Relaxed surfaces of ScCu2Ni3 (P63mc)

Miller indices refer to the conventional cell with roughly a = 4.7 Å, c = 7.7 Å. A slab's termination, or an adsorbate's site, needn't be the most stable one. Unless it was free, the lattice is the bulk crystal's, which may come from another functional.

A (0001) slab with NH added as an adsorbate (Cu24HNNi36Sc12), relaxed in r2SCAN with the first 36 atoms held:
74
Lattice="0 8.2126 0 -7.1123 4.1063 0 0 0 28.7607" pbc="T T F"
Cu 0 0 6.498
Cu -4.742 2.738 6.507
Cu 0 2.738 6.507
Cu -2.371 4.106 6.498
Cu -2.371 6.844 6.507
Cu -4.742 8.213 6.498
Sc -2.371 1.369 7.228
Sc -4.742 5.475 7.228
Sc 0 5.475 7.228
Ni 0 1.374 8.529
Ni -5.922 3.419 8.529
Ni -3.561 3.419 8.529
Ni -1.181 3.419 8.529
Ni -2.371 5.481 8.529
Ni -5.932 7.525 8.529
Ni -3.551 7.525 8.529
Ni -1.19 7.525 8.529
Ni -4.742 9.587 8.529
Cu -2.371 1.369 10.039
Cu -4.742 5.475 10.039
Cu 0 5.475 10.039
Cu 0 0 10.441
Cu -2.371 4.106 10.441
Cu -4.742 8.213 10.441
Sc -4.742 2.738 11.008
Sc 0 2.738 11.008
Sc -2.371 6.844 11.008
Ni -1.211 0.699 12.383
Ni -2.371 2.708 12.383
Ni -5.901 4.806 12.383
Ni -3.582 4.806 12.383
Ni -1.16 4.806 12.383
Ni -4.742 6.814 12.383
Ni 0 6.814 12.383
Ni -5.953 8.912 12.383
Ni -3.53 8.912 12.383
Cu -0.002 2.739 13.877
Cu -2.37 6.845 13.877
Cu -4.742 10.949 13.877
Cu -2.369 4.105 14.281
Cu -4.742 8.215 14.281
Cu -0.002 8.212 14.281
Sc -2.371 1.369 14.842
Sc -4.742 5.475 14.827
Sc 0 5.475 14.842
Ni -5.898 3.407 16.221
Ni -3.586 3.407 16.221
Ni -1.164 3.409 16.224
Ni -7.111 5.508 16.221
Ni -2.373 5.508 16.221
Ni -5.955 7.51 16.221
Ni -3.529 7.51 16.221
Ni -1.208 7.516 16.224
Ni -4.742 9.607 16.224
Cu -4.742 5.475 17.622
Cu -2.371 1.369 17.698
Cu -0.001 5.475 17.698
Cu -7.078 4.127 18.118
Cu -2.407 4.127 18.118
Cu -4.742 8.172 18.118
Sc -4.742 2.74 18.708
Sc -7.111 6.843 18.708
Sc -2.374 6.843 18.708
Ni -2.369 2.709 19.979
Ni -1.16 4.804 19.979
Ni -0.003 6.815 19.979
Ni -5.952 8.914 19.979
Ni -3.532 8.914 19.979
Ni -1.212 8.91 19.979
Ni -5.984 4.758 20.179
Ni -3.5 4.758 20.18
Ni -4.742 6.909 20.179
N -4.743 5.476 21.259
H -4.743 5.476 22.277

A (0001) slab with N2 added as an adsorbate (Cu24N2Ni36Sc12), relaxed in r2SCAN with the first 36 atoms held:
74
Lattice="0 8.2126 0 -7.1123 4.1063 0 0 0 28.7607" pbc="T T F"
Cu 0 0 6.498
Cu -4.742 2.738 6.507
Cu 0 2.738 6.507
Cu -2.371 4.106 6.498
Cu -2.371 6.844 6.507
Cu -4.742 8.213 6.498
Sc -2.371 1.369 7.228
Sc -4.742 5.475 7.228
Sc 0 5.475 7.228
Ni 0 1.374 8.529
Ni -5.922 3.419 8.529
Ni -3.561 3.419 8.529
Ni -1.181 3.419 8.529
Ni -2.371 5.481 8.529
Ni -5.932 7.525 8.529
Ni -3.551 7.525 8.529
Ni -1.19 7.525 8.529
Ni -4.742 9.587 8.529
Cu -2.371 1.369 10.039
Cu -4.742 5.475 10.039
Cu 0 5.475 10.039
Cu 0 0 10.441
Cu -2.371 4.106 10.441
Cu -4.742 8.213 10.441
Sc -4.742 2.738 11.008
Sc 0 2.738 11.008
Sc -2.371 6.844 11.008
Ni -1.211 0.699 12.383
Ni -2.371 2.708 12.383
Ni -5.901 4.806 12.383
Ni -3.582 4.806 12.383
Ni -1.16 4.806 12.383
Ni -4.742 6.814 12.383
Ni 0 6.814 12.383
Ni -5.953 8.912 12.383
Ni -3.53 8.912 12.383
Cu -4.743 2.739 13.878
Cu -7.111 6.845 13.878
Cu -2.371 6.842 13.878
Cu -7.11 4.105 14.281
Cu -2.371 4.109 14.281
Cu -4.744 8.211 14.281
Sc -2.371 1.369 14.834
Sc -4.742 5.475 14.844
Sc 0 5.475 14.844
Ni -0.002 1.402 16.215
Ni -5.904 3.409 16.224
Ni -3.584 3.404 16.215
Ni -1.158 3.404 16.215
Ni -2.371 5.502 16.224
Ni -5.951 7.515 16.224
Ni -3.527 7.514 16.215
Ni -1.215 7.514 16.215
Ni -4.74 9.614 16.215
Cu -2.371 1.369 17.679
Cu -4.742 5.475 17.702
Cu 0 5.475 17.702
Cu -0.031 0.018 18.113
Cu -2.371 4.071 18.113
Cu -4.711 8.231 18.113
Sc -4.747 2.741 18.694
Sc -7.108 6.847 18.694
Sc -2.371 6.838 18.694
Ni -5.9 4.789 19.982
Ni -3.568 4.816 19.982
Ni -1.174 4.816 19.982
Ni -4.758 6.822 19.982
Ni -5.955 8.895 19.982
Ni -7.097 10.928 19.982
Ni -1.167 0.674 20.105
Ni -2.371 2.759 20.104
Ni -3.575 8.886 20.104
N -2.37 1.369 21.438
N -2.369 1.368 22.587

A (0001) slab with N2 added as an adsorbate (Cu24N2Ni36Sc12), relaxed in r2SCAN with the first 36 atoms held:
74
Lattice="0 8.2126 0 -7.1123 4.1063 0 0 0 28.7607" pbc="T T F"
Cu 0 0 6.498
Cu -4.742 2.738 6.507
Cu 0 2.738 6.507
Cu -2.371 4.106 6.498
Cu -2.371 6.844 6.507
Cu -4.742 8.213 6.498
Sc -2.371 1.369 7.228
Sc -4.742 5.475 7.228
Sc 0 5.475 7.228
Ni 0 1.374 8.529
Ni -5.922 3.419 8.529
Ni -3.561 3.419 8.529
Ni -1.181 3.419 8.529
Ni -2.371 5.481 8.529
Ni -5.932 7.525 8.529
Ni -3.551 7.525 8.529
Ni -1.19 7.525 8.529
Ni -4.742 9.587 8.529
Cu -2.371 1.369 10.039
Cu -4.742 5.475 10.039
Cu 0 5.475 10.039
Cu 0 0 10.441
Cu -2.371 4.106 10.441
Cu -4.742 8.213 10.441
Sc -4.742 2.738 11.008
Sc 0 2.738 11.008
Sc -2.371 6.844 11.008
Ni -1.211 0.699 12.383
Ni -2.371 2.708 12.383
Ni -5.901 4.806 12.383
Ni -3.582 4.806 12.383
Ni -1.16 4.806 12.383
Ni -4.742 6.814 12.383
Ni 0 6.814 12.383
Ni -5.953 8.912 12.383
Ni -3.53 8.912 12.383
Cu -0.003 2.738 13.877
Cu -2.367 6.846 13.878
Cu -4.743 10.947 13.877
Cu -2.368 4.105 14.279
Cu -4.741 8.216 14.279
Cu -0.005 8.21 14.283
Sc -2.369 1.37 14.843
Sc -4.742 5.475 14.833
Sc -7.111 9.582 14.843
Ni -5.897 3.408 16.219
Ni -3.587 3.406 16.207
Ni -1.163 3.409 16.225
Ni -7.109 5.508 16.219
Ni -2.369 5.509 16.211
Ni -5.956 7.51 16.207
Ni -3.526 7.513 16.211
Ni -1.203 7.518 16.243
Ni -4.742 9.607 16.225
Cu -4.745 5.473 17.678
Cu -0.006 5.469 17.695
Cu -2.379 9.579 17.695
Cu -7.041 4.147 18.131
Cu -2.416 4.121 18.106
Cu -4.751 8.166 18.106
Sc -0.007 2.735 18.702
Sc -2.375 6.841 18.68
Sc -4.747 10.946 18.702
Ni -2.36 2.704 19.962
Ni -1.158 4.758 19.979
Ni -0.063 6.789 19.952
Ni -5.951 8.923 19.962
Ni -3.571 8.936 19.979
Ni -1.264 8.869 19.952
Ni -3.512 4.79 20.117
Ni -4.72 6.883 20.117
Ni -6.043 4.724 20.255
N -4.582 5.567 21.424
N -5.461 5.06 22.043

A (0001) slab with N2 added as an adsorbate (Cu24N2Ni36Sc12), relaxed in r2SCAN with the first 36 atoms held:
74
Lattice="0 8.2126 0 -7.1123 4.1063 0 0 0 28.7607" pbc="T T F"
Cu 0 0 6.498
Cu -4.742 2.738 6.507
Cu 0 2.738 6.507
Cu -2.371 4.106 6.498
Cu -2.371 6.844 6.507
Cu -4.742 8.213 6.498
Sc -2.371 1.369 7.228
Sc -4.742 5.475 7.228
Sc 0 5.475 7.228
Ni 0 1.374 8.529
Ni -5.922 3.419 8.529
Ni -3.561 3.419 8.529
Ni -1.181 3.419 8.529
Ni -2.371 5.481 8.529
Ni -5.932 7.525 8.529
Ni -3.551 7.525 8.529
Ni -1.19 7.525 8.529
Ni -4.742 9.587 8.529
Cu -2.371 1.369 10.039
Cu -4.742 5.475 10.039
Cu 0 5.475 10.039
Cu 0 0 10.441
Cu -2.371 4.106 10.441
Cu -4.742 8.213 10.441
Sc -4.742 2.738 11.008
Sc 0 2.738 11.008
Sc -2.371 6.844 11.008
Ni -1.211 0.699 12.383
Ni -2.371 2.708 12.383
Ni -5.901 4.806 12.383
Ni -3.582 4.806 12.383
Ni -1.16 4.806 12.383
Ni -4.742 6.814 12.383
Ni 0 6.814 12.383
Ni -5.953 8.912 12.383
Ni -3.53 8.912 12.383
Cu -7.111 6.844 13.878
Cu -2.37 6.844 13.878
Cu -4.741 10.943 13.88
Cu -2.372 4.104 14.277
Cu -4.741 8.219 14.287
Cu -7.11 12.317 14.277
Sc -4.741 5.475 14.84
Sc -7.111 9.578 14.842
Sc -2.37 9.578 14.842
Ni -3.581 3.397 16.208
Ni -1.157 3.407 16.211
Ni -7.109 5.507 16.204
Ni -2.372 5.507 16.204
Ni -5.952 7.51 16.22
Ni -3.528 7.51 16.22
Ni -1.211 7.514 16.212
Ni -5.899 11.61 16.207
Ni -4.74 9.596 16.263
Cu -2.373 1.371 17.709
Cu -4.739 5.496 17.727
Cu -7.105 9.584 17.709
Cu -7.107 4.12 18.092
Cu -2.371 4.12 18.092
Cu -4.74 8.111 18.15
Sc -0.016 2.75 18.7
Sc -2.35 6.856 18.7
Sc -4.739 10.947 18.679
Ni -1.201 0.716 19.992
Ni -2.358 2.753 19.994
Ni -5.911 4.816 19.977
Ni -3.567 4.815 19.978
Ni -1.164 4.822 19.991
Ni -0.007 6.859 19.994
Ni -5.941 8.965 19.981
Ni -3.536 8.966 19.98
Ni -4.736 6.889 20.239
N -4.714 6.592 21.997
N -4.696 6.491 23.103
